Relaxed point defects in Sr2Rh2Sb (C2/c)

Each is one defect in a periodic cell, named by the atoms that it adds and removes. Nearby atoms may have rearranged, and its site needn't be the most stable one. Unless it was free, the lattice is the bulk crystal's, which may come from another functional.

One Sr vacancy (Rh24Sb12Sr23), relaxed in r2SCAN:
59
Lattice="-10.1717 0 -0.0066 15.2575 -9.0165 0.0099 16.8834 -18.0331 15.8935" pbc="T T T"
Rh 11.523 -8.202 0.03
Sr 1.262 -5.215 1.145
Sr -3.843 -2.209 1.146
Sb 9.751 -8.374 2.004
Sb 4.692 -5.383 1.983
Sb -0.44 -2.398 1.97
Sr 3.191 -8.259 2.688
Sr -2.142 -5.313 2.738
Sr 7.988 -11.127 2.761
Rh 2.9 -5.185 3.949
Rh 15.747 -12.877 3.982
Rh 13.064 -11.221 3.97
Rh 10.697 -9.856 3.985
Rh 7.957 -8.231 3.986
Rh 5.596 -6.849 4.015
Sr 10.56 -12.842 5.094
Sr 5.476 -9.855 5.141
Sr 0.438 -6.864 5.069
Sb 19.07 -15.697 5.963
Sb 13.964 -12.715 5.958
Sb 8.896 -9.68 5.961
Sr 12.303 -15.839 6.774
Sr 7.205 -12.847 6.781
Sr 2.122 -9.836 6.781
Rh 17.268 -15.844 7.94
Rh 12.172 -12.836 7.939
Rh 4.708 -11.197 7.942
Rh 7.104 -9.832 7.936
Rh 14.889 -17.203 7.964
Rh 9.799 -14.186 7.954
Sr 19.86 -17.2 9.122
Sr 14.769 -14.198 9.101
Sr 9.69 -11.177 9.118
Sb 8.011 -14.336 9.932
Sb 2.912 -11.329 9.924
Sb 13.087 -17.344 9.951
Sr 21.592 -20.204 10.766
Sr 16.482 -17.179 10.783
Sr 11.406 -14.2 10.775
Rh 19.084 -21.845 11.922
Rh 16.397 -20.18 11.937
Rh 11.293 -17.202 11.942
Rh 8.907 -15.83 11.941
Rh 6.202 -14.17 11.881
Rh 14.014 -18.828 11.958
Sr 24.093 -21.831 13.11
Sr 18.993 -18.851 13.06
Sr 13.828 -15.815 13.127
Sb 22.345 -24.678 13.893
Sb 17.303 -21.71 13.908
Sb 12.234 -18.695 13.925
Sr 20.701 -21.837 14.739
Sr 15.768 -18.741 14.856
Sr 25.562 -24.998 14.96
Rh 20.582 -24.791 15.86
Rh 23.248 -23.163 15.869
Rh 15.528 -21.899 15.871
Rh 18.242 -20.244 15.878
Rh 10.46 -18.912 15.876
